Relaxed structures from a DFT study of these cases:
- W on Ga's site with added H near the interface of amorphous HfO2 on amorphous InGaZnO4
- W on Ga's site near the interface of amorphous HfO2 on amorphous InGaZnO4

They can include metastable forms and reference structures, such as a clean host or a free molecule. Learned potentials proposed many of the starting structures, and made any amorphous part.

A periodic cell (Ga19HHf40In20O160WZn20, charge +2, net moment 2 μB), relaxed in r2SCAN:
261
Lattice="11 0 0 0 11 0 0 0 26.3517" pbc="T T T"
O 7.843 1.066 0.07
O 5.994 8.415 0.138
In 1.689 9.323 0.222
O 4.355 5.685 0.427
O 5.156 0.112 0.462
Ga 0.803 4.352 0.695
O 3.383 8.257 0.674
O 10.29 5.58 0.818
In 9.518 2.146 0.886
Zn 5.186 2.048 1.009
O 0.176 7.931 1.172
Zn 6.908 7.513 1.619
O 7.591 9.788 1.552
O 7.103 5.441 1.747
In 4.797 9.586 1.8
In 1.844 1.04 1.875
O 0.691 2.833 1.95
In 9.657 9.543 1.882
O 0.729 10.268 1.869
O 1.761 5.372 1.987
Zn 7.228 0.621 2.055
O 3.595 2.178 2.188
Ga 8.951 5.518 2.156
In 3.606 6.568 2.157
O 6.562 2.436 2.379
O 8.693 7.44 2.377
O 9.232 0.865 2.65
O 9.172 3.68 2.605
Ga 0.639 6.796 2.561
O 5.261 7.772 2.811
O 3.187 10.468 2.836
Zn 2.86 3.795 2.874
Zn 6.127 4.215 2.982
O 2.023 7.773 3.251
O 5.793 10.905 3.398
O 4.413 4.87 3.493
O 10.381 5.936 3.645
Ga 1.636 9.61 3.574
Zn 4.196 1.01 3.701
In 0.022 3.845 3.741
Zn 8.126 2.475 3.822
O 10.304 9.27 3.945
O 1.228 0.616 4.091
In 10.191 0.37 4.563
O 1.885 3.966 4.578
In 9.041 7.592 4.551
In 5.71 7.335 4.775
Ga 6.81 10.447 4.817
O 7.395 6.086 4.869
O 6.766 3.322 5.003
O 7.269 8.734 4.978
O 8.167 0.702 5.214
O 10.158 2.63 5.166
O 3.798 6.61 5.302
O 3.749 1.882 5.41
O 2.094 9.422 5.438
In 3.584 4.524 5.6
Zn 5.521 2.138 6.019
In 2.024 0.643 6.059
Ga 7.125 4.756 6.102
Ga 2.952 7.965 6.151
O 5.949 0.111 6.34
O 9.89 7.538 6.486
O 10.96 10.753 6.489
O 4.739 8.482 6.726
Zn 0.344 8.829 6.731
Ga 10.703 3.095 6.862
Ga 7.868 0.988 7.049
O 5.479 4.995 6.981
O 0.092 4.793 7.435
Ga 4.826 10.173 7.435
O 1.055 1.948 7.545
O 8.38 4.892 7.451
O 1.785 7.512 7.477
Ga 9.778 6.113 7.592
O 6.622 2.258 7.652
O 3.049 4.287 7.673
Zn 5.424 6.937 7.71
O 3.095 10.744 7.726
O 9.307 2.172 7.751
O 8.496 10.649 8.144
Zn 1.72 5.686 8.157
In 10.492 0.467 8.436
O 7.061 7.32 8.679
Zn 2.279 2.775 8.775
Ga 4.688 4.382 8.767
In 7.989 3.401 8.943
O 0.556 9.597 8.904
O 5.649 10.415 9.073
In 7.563 9.199 9.244
Ga 2.347 9.91 9.214
Zn 5.724 1.39 9.26
O 4.469 6.23 9.261
O 4.204 2.586 9.375
O 10.195 6.725 9.371
O 3.678 8.721 9.836
O 6.305 4.401 9.887
O 2.062 5.541 10.111
Ga 10.873 8.363 10.13
O 7.296 1.826 10.31
O 10.313 0.957 10.447
In 6.349 6.468 10.494
Ga 3.12 6.992 10.508
O 1.611 2.652 10.654
O 9.024 3.905 10.697
O 9.22 9.125 10.702
O 2.675 10.984 10.684
Ga 9.668 5.636 10.796
W 4.729 9.916 11.001
O 1.439 8.028 11.079
O 6.324 8.875 11.074
In 8.532 0.485 11.324
In 3.515 1.901 11.396
Zn 0.891 0.553 11.523
O 5.222 0.601 11.455
Ga 1.734 4.327 11.494
O 8.198 6.436 11.565
Zn 6.938 3.225 11.682
O 4.595 6.737 11.85
O 3.591 3.947 11.882
O 0.017 5.082 11.913
In 9.95 3.15 12.507
In 8.727 8.321 12.647
O 0.243 9.957 12.565
O 4.158 9.372 12.719
Ga 4.523 5.151 12.796
O 8.173 1.985 12.903
H 6.928 10.109 12.878
O 6.225 4.417 13.022
Ga 1.108 8.361 12.963
O 0.189 1.635 13.135
O 7.839 10.378 13.077
O 3.016 1.069 13.314
O 10.484 7.42 13.317
Zn 5.413 8.009 13.405
O 1.477 3.988 13.468
O 2.03 6.754 13.479
Zn 7.714 5.697 13.601
O 7.194 7.565 13.748
O 9.429 4.601 13.954
Hf 0.312 5.653 14.094
Zn 10.764 10.892 14.102
Zn 3.302 10.332 14.246
Hf 1.813 2.255 14.391
O 4.256 5.55 14.584
Hf 7.695 1.091 14.794
O 1.871 8.926 14.754
O 5.944 2.318 15.152
O 4.69 8.202 15.213
O 9.353 0.115 15.346
Hf 2.97 7.137 15.287
Hf 5.536 4.249 15.449
O 7.232 5.218 15.54
O 1.03 0.379 15.597
O 8.758 2.5 15.807
O 3.295 2.825 15.764
O 0.546 2.877 15.826
O 1.69 5.573 15.845
O 10.243 6.084 15.824
O 6.44 10.881 15.81
O 3.863 10.649 16.073
Hf 9.055 4.481 16.17
Hf 4.733 1.337 16.552
Hf 10.381 1.403 16.72
Hf 5.691 9.17 16.718
Hf 1.156 9.676 16.789
O 7.369 8.126 16.966
O 2.264 7.841 17.114
O 10.676 8.244 17.166
Hf 1.889 3.461 17.373
O 5.359 4.386 17.375
Hf 0.537 6.402 17.431
O 10.789 4.3 17.567
O 4.925 7.473 17.846
O 10.489 10.646 17.807
O 8.197 4.783 17.929
O 5.93 1.548 18.099
O 3.493 2.334 18.239
Hf 6.617 6.236 18.187
Hf 8.928 8.797 18.159
O 1.039 1.92 18.307
O 9.335 2.006 18.349
O 2.277 10.272 18.266
O 2.045 5.195 18.533
O 5.103 9.959 18.566
O 7.937 10.469 18.626
Hf 3.485 8.539 19.022
Hf 5.211 3.285 19.205
O 8.023 7.266 19.237
Hf 9.762 3.845 19.291
O 10.523 6.128 19.281
Hf 2.531 0.869 19.624
Hf 9.581 0.452 19.668
O 5.732 5.405 19.727
O 1.604 7.818 19.69
Hf 6.272 0.267 19.805
O 9.926 8.967 19.972
O 6.815 2.602 20.225
O 4.527 1.314 20.36
Hf 1.325 5.807 20.37
O 0.476 0.227 20.538
O 8.552 4.836 20.5
O 0.399 4.032 20.632
O 2.939 9.993 20.592
O 4.205 7.66 20.67
O 9.631 2.264 20.792
O 4.106 3.867 20.789
Hf 9.2 6.723 20.905
O 8.053 0.221 20.99
Hf 0.722 9.179 21.046
O 2.224 2.026 21.31
O 5.943 9.937 21.475
Hf 4.619 5.764 21.602
O 0.101 7.023 21.738
Hf 7.546 3.6 21.802
Hf 0.342 2.27 21.865
O 7.89 7.848 21.902
O 2.492 5.955 21.975
Hf 4.083 2.363 22.308
O 6.451 5.236 22.289
Hf 4.119 9.254 22.256
Hf 7.845 9.801 22.435
O 2.024 8.711 22.587
O 10.055 9.582 22.556
O 3.978 0.257 22.832
O 8.881 5.573 22.838
O 6.115 2.47 22.894
O 5.026 7.409 23.096
O 4.091 4.315 23.2
O 8.678 2.881 23.33
O 0.566 0.831 23.429
Hf 1.486 6.977 23.446
O 0.374 3.426 23.5
Hf 7.209 6.727 23.572
O 8.48 0.092 24.048
O 7.186 8.765 24.144
O 3.215 2.151 24.288
Hf 9.624 4.444 24.39
Hf 10.367 10.43 24.378
O 3.915 9.291 24.509
O 6.087 0.317 24.56
Hf 7.242 2.03 24.609
O 0.054 6.034 24.583
O 2.906 6.357 24.706
Hf 4.089 0.267 24.861
O 5.856 5.86 24.893
O 0.577 8.633 24.891
Hf 1.156 2.079 24.976
Hf 3.932 4.349 25.159
O 8.471 6.381 25.231
Hf 4.542 7.436 25.296
O 5.505 3.07 25.73
O 8.154 3.655 25.651
Hf 7.234 10.035 25.799
O 10.779 0.797 25.921
O 10.687 3.327 25.9
Hf 10.132 7.287 25.867
O 9.272 9.253 25.933
O 2.195 3.709 25.999
O 2.35 0.39 26.109
Zn 6.722 4.821 26.301

A periodic cell (Ga19HHf40In20O160WZn20, charge +1, net moment 1 μB), relaxed in r2SCAN:
261
Lattice="11 0 0 0 11 0 0 0 26.3517" pbc="T T T"
O 7.8 1.038 0.065
O 5.998 8.378 0.103
In 1.689 9.305 0.227
O 5.145 0.066 0.449
O 4.346 5.697 0.427
Ga 0.817 4.332 0.731
O 3.399 8.259 0.669
In 9.459 2.165 0.895
O 10.313 5.573 0.891
Zn 5.209 2.003 0.999
O 0.194 7.94 1.117
O 7.571 9.758 1.537
Zn 6.963 7.524 1.601
O 7.151 5.434 1.7
In 4.816 9.553 1.819
O 0.723 10.281 1.841
In 1.851 1.034 1.906
In 9.664 9.574 1.857
O 0.732 2.843 2.001
O 1.814 5.363 1.98
Zn 7.236 0.574 2.09
O 3.631 2.143 2.189
In 3.617 6.589 2.206
Ga 8.958 5.502 2.273
O 8.778 7.459 2.288
O 6.591 2.401 2.366
Ga 0.638 6.769 2.481
O 9.243 0.817 2.616
O 9.192 3.645 2.675
O 5.337 7.736 2.784
O 3.184 10.433 2.825
Zn 2.914 3.765 2.884
Zn 6.166 4.197 2.875
O 1.978 7.811 3.146
O 5.822 10.839 3.42
O 4.489 4.866 3.451
O 10.445 5.923 3.642
Ga 1.609 9.6 3.581
Zn 4.213 0.931 3.701
In 0.089 3.841 3.81
Zn 8.104 2.436 3.855
O 10.33 9.287 3.92
O 1.227 0.586 4.089
O 7.695 5.967 4.502
In 9.128 7.605 4.514
In 10.187 0.371 4.579
O 1.991 3.994 4.588
In 5.802 7.165 4.74
Ga 6.816 10.363 4.864
O 3.693 6.802 4.971
O 7.293 8.638 4.985
O 6.758 3.27 5.051
O 8.151 0.687 5.189
O 10.223 2.582 5.199
O 3.748 1.711 5.39
In 3.685 4.774 5.53
O 2.067 9.395 5.46
Ga 7.296 4.81 5.886
In 2.034 0.603 6.077
Zn 5.429 2.151 6.074
Ga 3.035 7.986 6.162
O 5.69 5.63 6.324
O 5.999 0.07 6.382
O 9.969 7.494 6.447
O 10.972 10.735 6.479
O 4.782 8.476 6.748
Zn 0.424 8.782 6.718
Ga 10.678 2.991 6.939
Ga 7.77 0.975 7.052
O 0.139 4.715 7.317
O 8.369 4.902 7.392
O 1.868 7.371 7.432
O 3.357 4.315 7.537
Ga 9.846 6.047 7.524
Ga 4.915 10.126 7.535
O 1.041 1.876 7.641
O 6.498 2.24 7.703
Zn 5.685 6.998 7.729
O 3.178 10.747 7.702
O 9.21 2.152 7.771
Zn 1.814 5.497 7.995
O 8.471 10.548 7.98
In 10.401 0.344 8.424
O 7.201 7.378 8.826
O 0.66 9.508 8.806
In 7.83 3.454 8.934
O 4.519 6.39 9.13
Zn 2.121 2.185 9.168
Ga 4.279 4.481 9.204
Ga 2.404 10.004 9.213
O 5.666 10.45 9.187
Zn 5.547 1.42 9.348
O 10.362 6.563 9.267
In 7.654 9.284 9.404
O 4.014 2.615 9.668
O 6.141 4.484 9.901
O 3.702 8.862 9.917
O 2.433 5.265 9.973
Ga 0.043 8.194 9.98
Ga 3.181 7.02 10.341
O 2.321 0.4 10.366
O 10.175 0.924 10.387
O 7.076 2.014 10.373
O 9.067 3.928 10.587
In 6.356 6.496 10.604
O 9.465 8.902 10.598
Ga 9.69 5.649 10.743
O 1.465 2.695 10.96
O 1.531 7.783 10.995
O 6.291 8.726 11.115
In 8.319 0.566 11.265
W 4.773 9.733 11.351
Zn 0.705 0.497 11.501
O 5.015 0.501 11.474
Ga 1.762 4.394 11.553
O 8.281 6.461 11.588
In 3.419 1.96 11.692
O 4.519 6.788 11.715
Zn 6.837 3.365 11.766
O 0.084 5.182 11.868
O 3.572 4.09 12.176
In 9.971 3.179 12.425
O 3.391 9.379 12.486
In 9.119 8.432 12.618
O 0.473 9.878 12.597
O 8.109 2.097 12.848
Ga 1.505 8.353 12.927
H 5.56 9.868 12.945
O 8.408 10.454 13.044
O 10.987 1.527 13.146
O 6.336 4.606 13.109
Ga 3.981 5.661 13.051
O 10.834 7.455 13.376
O 2.954 1.049 13.503
O 1.319 3.906 13.548
O 2.362 6.662 13.509
Zn 7.892 5.813 13.581
O 7.737 7.677 13.91
O 9.505 4.596 13.95
Zn 10.482 10.739 13.95
Hf 0.43 5.688 14.146
Zn 6.391 8.916 14.068
Zn 3.41 10.257 14.404
Hf 1.532 2.109 14.456
Hf 7.692 0.94 14.591
O 4.424 5.636 14.848
O 5.869 2.153 14.939
O 4.697 8.527 14.996
O 1.976 8.867 14.951
Hf 5.835 4.218 15.132
O 9.311 0.001 15.427
O 6.633 10.434 15.38
O 0.91 0.375 15.644
O 7.382 5.274 15.738
Hf 3.218 7.241 15.673
O 8.569 2.386 15.762
O 2.898 2.754 15.839
O 0.178 2.913 15.832
O 10.267 6.025 15.826
O 1.733 5.684 15.896
Hf 9.273 4.278 16.11
O 4.081 10.843 16.174
Hf 4.596 1.707 16.538
Hf 10.211 1.295 16.699
Hf 5.57 9.336 16.791
Hf 1.014 9.653 16.805
O 5.29 3.82 17.013
O 7.197 8.099 17.062
O 10.512 8.224 17.139
O 2.038 7.859 17.301
Hf 1.784 3.478 17.432
Hf 0.473 6.422 17.447
O 4.469 7.629 17.372
O 10.85 4.335 17.643
O 8.379 4.654 17.915
Hf 6.976 6.096 17.894
O 10.405 10.607 17.88
O 5.798 1.388 18.067
Hf 8.845 8.823 18.169
O 2.226 10.296 18.22
O 3.408 2.429 18.334
O 0.972 1.922 18.368
O 9.285 1.999 18.36
O 2.045 5.234 18.591
O 7.833 10.492 18.612
O 5.059 9.813 18.733
Hf 3.337 8.544 19.021
Hf 5.228 3.297 19.113
O 5.785 5.3 19.202
O 8.117 7.159 19.158
Hf 9.789 3.794 19.328
O 10.514 6.12 19.339
Hf 2.477 0.886 19.611
Hf 9.519 0.439 19.698
Hf 6.189 0.238 19.832
O 1.5 7.855 19.795
O 9.827 9.036 19.989
O 6.79 2.562 20.178
O 4.473 1.295 20.381
Hf 1.292 5.818 20.394
O 8.542 4.781 20.505
O 0.425 0.245 20.576
O 4.127 7.562 20.602
O 2.865 9.993 20.598
O 0.387 4.025 20.692
O 9.604 2.237 20.82
O 4.208 3.923 20.769
Hf 9.174 6.668 20.926
O 7.984 0.21 21.006
Hf 0.637 9.198 21.106
O 2.202 2.059 21.301
O 5.892 9.9 21.516
Hf 4.504 5.778 21.673
Hf 7.474 3.568 21.769
O 0.027 7.025 21.797
Hf 0.321 2.236 21.881
O 7.843 7.825 21.863
O 2.419 5.946 22.039
O 6.406 5.269 22.15
Hf 4.05 2.365 22.285
Hf 4.052 9.264 22.255
Hf 7.808 9.774 22.433
O 1.974 8.714 22.612
O 10.012 9.572 22.575
O 3.929 0.246 22.827
O 6.064 2.463 22.881
O 8.824 5.561 22.858
O 4.967 7.4 23.09
O 4.041 4.318 23.211
O 8.605 2.882 23.319
O 0.552 0.805 23.446
O 0.317 3.393 23.526
Hf 7.163 6.709 23.541
Hf 1.415 6.994 23.496
O 8.443 0.073 24.048
O 7.176 8.726 24.129
O 3.183 2.136 24.266
Hf 9.604 4.399 24.388
Hf 10.329 10.418 24.404
O 6.053 0.292 24.536
O 3.876 9.284 24.506
Hf 7.196 2.008 24.613
O 10.985 6.019 24.61
O 2.857 6.364 24.729
O 5.804 5.808 24.838
Hf 4.056 0.263 24.858
O 0.531 8.616 24.898
Hf 1.137 2.06 25.002
Hf 3.938 4.338 25.187
O 8.396 6.323 25.263
Hf 4.506 7.424 25.31
O 5.487 3.02 25.706
O 8.165 3.593 25.68
Hf 7.197 10.018 25.793
O 10.728 0.798 25.921
O 10.684 3.328 25.937
Hf 10.067 7.256 25.908
O 9.234 9.236 25.927
O 2.197 3.684 26.011
O 2.323 0.395 26.104
Zn 6.829 4.913 26.233

A periodic cell (Ga19HHf40In20O160WZn20, charge +4), relaxed in r2SCAN:
261
Lattice="11 0 0 0 11 0 0 0 26.3517" pbc="T T T"
O 7.825 1.052 0.083
O 5.988 8.413 0.147
In 1.684 9.32 0.212
O 4.372 5.675 0.438
O 5.157 0.109 0.477
Ga 0.821 4.347 0.696
O 3.378 8.258 0.681
In 9.506 2.151 0.856
O 10.321 5.595 0.86
Zn 5.182 2.042 0.988
O 0.166 7.945 1.182
Zn 6.917 7.518 1.615
O 7.599 9.771 1.569
O 7.115 5.444 1.726
In 4.796 9.576 1.801
In 1.858 1.038 1.864
In 9.666 9.533 1.881
O 0.745 10.265 1.891
Zn 7.219 0.61 2.042
O 0.716 2.837 1.969
O 1.773 5.365 1.998
In 3.598 6.571 2.137
O 3.603 2.179 2.194
Ga 8.957 5.52 2.168
O 6.526 2.425 2.414
O 8.686 7.429 2.415
O 9.175 3.687 2.608
Ga 0.632 6.783 2.55
O 9.22 0.896 2.657
O 5.257 7.757 2.822
Zn 2.839 3.793 2.867
Zn 6.081 4.23 2.868
O 3.211 10.466 2.867
O 2.026 7.751 3.261
O 5.814 10.901 3.423
O 4.414 4.846 3.52
Ga 1.658 9.592 3.562
Zn 4.231 1.029 3.684
In 0.018 3.842 3.741
O 10.392 5.935 3.672
Zn 8.104 2.486 3.775
O 10.296 9.28 3.961
O 1.256 0.613 4.1
In 10.212 0.388 4.535
O 1.877 3.94 4.599
In 9.055 7.591 4.564
In 5.727 7.307 4.766
Ga 6.847 10.433 4.82
O 7.415 6.086 4.928
O 7.272 8.717 5.019
O 6.841 3.3 5.066
O 8.2 0.686 5.227
O 10.191 2.632 5.2
O 3.793 1.92 5.428
O 3.846 6.549 5.373
O 2.08 9.369 5.443
In 3.59 4.458 5.594
In 2.049 0.653 6.039
Zn 5.598 2.114 5.965
Ga 7.166 4.748 6.14
Ga 2.97 7.926 6.146
O 5.982 0.118 6.354
O 9.942 7.525 6.494
O 10.997 10.765 6.475
O 4.766 8.45 6.726
Zn 0.378 8.831 6.665
Ga 10.757 3.096 6.874
Ga 7.946 0.99 7.043
O 5.54 4.974 7.068
Ga 4.849 10.143 7.394
O 1.108 1.948 7.548
O 0.126 4.784 7.498
O 8.399 4.923 7.519
O 1.861 7.526 7.544
Ga 9.827 6.117 7.614
O 6.695 2.261 7.673
O 3.08 4.278 7.691
Zn 5.426 6.926 7.744
O 3.117 10.699 7.667
O 9.353 2.176 7.796
O 8.549 10.617 8.103
Zn 1.764 5.689 8.182
In 10.556 0.44 8.409
Zn 2.291 2.788 8.8
Ga 4.718 4.371 8.774
O 7.01 7.391 8.771
O 0.605 9.581 8.902
In 8.025 3.393 8.957
Zn 5.679 1.363 9.075
Ga 2.404 9.815 9.141
O 5.609 10.423 9.069
O 4.519 6.181 9.335
In 7.576 9.267 9.259
O 4.255 2.601 9.404
O 10.182 6.756 9.396
O 3.736 8.69 9.881
O 6.35 4.31 10
O 2.088 5.521 10.147
Ga 10.882 8.388 10.136
O 7.418 1.398 10.235
O 10.55 0.946 10.392
In 6.341 6.453 10.545
Ga 3.12 6.985 10.55
O 2.989 10.975 10.507
O 1.686 2.649 10.688
O 8.959 3.932 10.742
O 9.231 9.177 10.682
Ga 9.618 5.696 10.827
H 6.778 1.318 10.975
O 1.451 8.033 11.083
O 6.265 9.002 11.084
W 4.71 9.972 11.059
In 3.595 2.002 11.427
In 8.953 0.469 11.508
O 5.264 0.666 11.496
Ga 1.691 4.335 11.547
O 8.165 6.519 11.592
Zn 1.045 0.635 11.657
Zn 7.082 3.544 11.793
O 10.974 5.126 11.905
O 4.594 6.813 11.904
O 3.55 4.004 12.02
In 9.913 3.246 12.624
O 0.311 9.986 12.553
In 8.691 8.474 12.706
O 4.11 9.463 12.669
O 8.037 2.131 12.79
Ga 4.468 5.25 12.896
Ga 1.089 8.347 12.971
O 2.696 0.991 13.113
O 10.914 1.558 13.145
O 6.215 4.624 13.12
O 8.171 10.496 13.106
O 10.444 7.461 13.321
O 1.276 3.904 13.467
O 2.027 6.727 13.483
Zn 5.404 8.062 13.46
Zn 7.744 5.861 13.772
O 7.178 7.679 13.791
O 9.366 4.69 13.994
Hf 0.279 5.69 14.141
Zn 10.569 10.774 14.107
Zn 3.153 10.376 14.283
Hf 1.631 2.164 14.445
Hf 7.635 0.983 14.691
O 4.249 5.564 14.694
O 1.836 8.909 14.74
O 5.855 2.316 15.055
O 4.625 8.294 15.181
Hf 2.957 7.138 15.33
Hf 5.636 4.268 15.422
O 9.251 0.034 15.451
O 0.929 0.37 15.549
O 8.652 2.457 15.719
O 3.097 2.716 15.727
O 7.28 5.295 15.669
O 0.339 2.896 15.801
O 1.65 5.581 15.84
O 6.349 10.883 15.759
O 10.217 6.072 15.867
O 3.739 10.727 16.053
Hf 9.108 4.396 16.222
Hf 4.687 1.371 16.52
Hf 10.259 1.354 16.713
Hf 5.703 9.157 16.733
Hf 1.129 9.686 16.808
O 7.372 8.134 16.948
O 2.25 7.848 17.119
O 10.673 8.242 17.171
O 5.335 4.276 17.326
Hf 1.823 3.437 17.378
Hf 0.53 6.404 17.473
O 10.799 4.304 17.609
O 4.92 7.431 17.779
O 10.476 10.628 17.831
O 8.214 4.706 17.961
O 5.88 1.506 18.077
Hf 6.644 6.192 18.148
O 3.453 2.341 18.228
Hf 8.921 8.788 18.165
O 0.998 1.892 18.289
O 9.291 2.005 18.342
O 2.259 10.254 18.272
O 2.041 5.178 18.535
O 5.092 9.916 18.554
O 7.921 10.457 18.624
Hf 3.486 8.509 19.016
Hf 5.183 3.253 19.187
O 8.021 7.227 19.209
Hf 9.756 3.831 19.326
O 10.516 6.111 19.304
Hf 2.517 0.852 19.622
Hf 9.571 0.441 19.678
O 5.737 5.357 19.675
O 1.594 7.791 19.675
Hf 6.261 0.258 19.801
O 9.909 8.938 19.981
O 6.793 2.545 20.205
O 4.5 1.293 20.345
Hf 1.328 5.783 20.386
O 0.464 0.207 20.545
O 8.557 4.819 20.541
O 4.21 7.627 20.65
O 2.933 9.965 20.582
O 0.403 4.011 20.651
O 9.627 2.242 20.789
O 4.105 3.853 20.788
Hf 9.196 6.724 20.919
O 8.044 0.209 20.991
Hf 0.721 9.153 21.044
O 2.214 2.008 21.308
O 5.929 9.932 21.468
Hf 4.621 5.742 21.593
O 0.107 7.015 21.743
Hf 7.502 3.559 21.777
Hf 0.337 2.243 21.869
O 7.856 7.846 21.883
O 2.499 5.946 21.984
Hf 4.113 9.241 22.249
Hf 4.066 2.347 22.306
O 6.457 5.222 22.277
Hf 7.832 9.792 22.435
O 2.02 8.699 22.586
O 10.037 9.569 22.563
O 3.968 0.24 22.83
O 6.098 2.437 22.891
O 8.901 5.63 22.865
O 5.021 7.401 23.09
O 4.093 4.301 23.199
O 8.653 2.894 23.308
O 0.566 0.817 23.439
O 0.363 3.409 23.503
Hf 1.488 6.967 23.454
Hf 7.21 6.721 23.566
O 8.474 0.095 24.055
O 7.195 8.751 24.152
O 3.211 2.136 24.287
Hf 9.635 4.429 24.367
Hf 10.361 10.421 24.375
O 3.905 9.278 24.512
O 6.083 0.295 24.564
Hf 7.236 2.011 24.601
O 0.057 6.021 24.598
O 2.909 6.347 24.72
Hf 4.086 0.254 24.855
O 5.85 5.848 24.88
O 0.571 8.623 24.892
Hf 1.16 2.075 24.981
Hf 3.95 4.342 25.159
O 8.456 6.357 25.272
Hf 4.542 7.431 25.287
O 5.523 3.058 25.72
O 8.188 3.613 25.661
Hf 7.237 10.022 25.803
O 10.775 0.799 25.93
O 10.704 3.34 25.907
Hf 10.128 7.272 25.87
O 9.272 9.246 25.942
O 2.216 3.694 26.011
O 2.352 0.38 26.118
Zn 6.789 4.844 26.254
